Relaxed structures from a DFT study of HI adsorbed on W(110)

They can include metastable forms and reference structures, such as a clean host or a free molecule. Learned potentials proposed many of the starting structures, and made any amorphous part.

A slab (HIW64), relaxed in rev-vdW-DF2 with the first 32 atoms held:
66
Lattice="10.9878 0 0 -3.6626 10.3594 0 0 0 22.5" pbc="T T F"
W 0 0 6
W 2.747 0 6
W 5.494 0 6
W 8.241 0 6
W -0.916 2.59 6
W 1.831 2.59 6
W 4.578 2.59 6
W 7.325 2.59 6
W -1.831 5.18 6
W 0.916 5.18 6
W 3.663 5.18 6
W 6.41 5.18 6
W -2.747 7.769 6
W 0 7.769 6
W 2.747 7.769 6
W 5.494 7.769 6
W 0.916 1.295 8.243
W 3.663 1.295 8.243
W 6.41 1.295 8.243
W 9.156 1.295 8.243
W 0 3.885 8.243
W 2.747 3.885 8.243
W 5.494 3.885 8.243
W 8.241 3.885 8.243
W -0.916 6.475 8.243
W 1.831 6.475 8.243
W 4.578 6.475 8.243
W 7.325 6.475 8.243
W -1.831 9.064 8.243
W 0.916 9.064 8.243
W 3.663 9.064 8.243
W 6.41 9.064 8.243
W 2.74 0.004 10.492
W 5.493 0 10.489
W -0.911 2.589 10.495
W 1.826 2.59 10.495
W 4.582 2.587 10.483
W 7.324 2.591 10.484
W -1.824 5.175 10.493
W 0.914 5.19 10.482
W 3.664 5.178 10.491
W 6.412 5.179 10.49
W -2.745 7.767 10.487
W -0.002 7.773 10.486
W 2.747 7.769 10.492
W 5.494 7.769 10.493
W 4.574 10.358 10.483
W 7.325 10.351 10.486
W 9.126 1.273 12.632
W 2.776 3.9 12.631
W 0.946 1.272 12.695
W 3.676 1.305 12.658
W 6.404 1.296 12.662
W -0.019 3.914 12.692
W 5.504 3.881 12.661
W 8.227 3.875 12.662
W -0.916 6.478 12.657
W 1.835 6.485 12.652
W 4.581 6.48 12.665
W 7.328 6.472 12.658
W -1.827 9.064 12.658
W 0.916 9.067 12.658
W 3.663 9.065 12.662
W 6.408 9.054 12.655
I 0.24 2.54 15.153
H 1.711 3.028 15.92

A slab (HIW64), relaxed in rev-vdW-DF2 with the first 32 atoms held:
66
Lattice="10.9878 0 0 -3.6626 10.3594 0 0 0 22.5" pbc="T T F"
W 0 0 6
W 2.747 0 6
W 5.494 0 6
W 8.241 0 6
W -0.916 2.59 6
W 1.831 2.59 6
W 4.578 2.59 6
W 7.325 2.59 6
W -1.831 5.18 6
W 0.916 5.18 6
W 3.663 5.18 6
W 6.41 5.18 6
W -2.747 7.769 6
W 0 7.769 6
W 2.747 7.769 6
W 5.494 7.769 6
W 0.916 1.295 8.243
W 3.663 1.295 8.243
W 6.41 1.295 8.243
W 9.156 1.295 8.243
W 0 3.885 8.243
W 2.747 3.885 8.243
W 5.494 3.885 8.243
W 8.241 3.885 8.243
W -0.916 6.475 8.243
W 1.831 6.475 8.243
W 4.578 6.475 8.243
W 7.325 6.475 8.243
W -1.831 9.064 8.243
W 0.916 9.064 8.243
W 3.663 9.064 8.243
W 6.41 9.064 8.243
W 2.745 0.005 10.495
W 5.488 0.005 10.492
W 8.237 0.001 10.486
W -0.909 2.585 10.493
W 1.833 2.586 10.495
W 4.586 2.593 10.486
W 7.328 2.589 10.487
W -1.83 5.178 10.49
W 0.914 5.18 10.484
W 3.663 5.184 10.483
W 6.41 5.18 10.493
W -2.745 7.769 10.49
W 0.004 7.767 10.483
W 2.747 7.77 10.489
W 5.494 7.77 10.492
W 7.315 10.358 10.481
W 2.758 3.922 12.632
W -1.836 9.033 12.63
W 0.883 1.303 12.692
W 3.695 1.275 12.696
W 6.411 1.292 12.658
W 9.154 1.294 12.657
W 0.005 3.902 12.661
W 5.504 3.89 12.655
W 8.245 3.883 12.658
W -0.909 6.467 12.661
W 1.829 6.481 12.662
W 4.578 6.475 12.662
W 7.321 6.47 12.665
W 0.91 9.05 12.659
W 3.66 9.064 12.658
W 6.401 9.057 12.652
I 2.264 1.537 15.154
H 2.304 0.001 15.951
